Relaxed surfaces of InTi3N2 (P63/mmc)

Miller indices refer to the conventional cell with roughly a = 3.1 Å, c = 18.8 Å. A slab's termination, or an adsorbate's site, needn't be the most stable one. Unless it was free, the lattice is the bulk crystal's, which may come from another functional.

A (0001) slab with In beyond the crystal's formula (In3N4Ti6), relaxed in r2SCAN:
13
Lattice="3.0545 0 0 -1.5272 2.6453 0 0 0 33.5239" pbc="T T F"
In 0 0 7.292
Ti 1.527 0.882 9.734
N 0 1.764 10.815
Ti 0 0 12.05
N 1.527 0.882 13.288
Ti 0 1.764 14.359
In 0 0 16.762
Ti 0 1.764 19.165
N 1.527 0.882 20.236
Ti 0 0 21.474
N 0 1.764 22.709
Ti 1.527 0.882 23.79
In 0 0 26.232
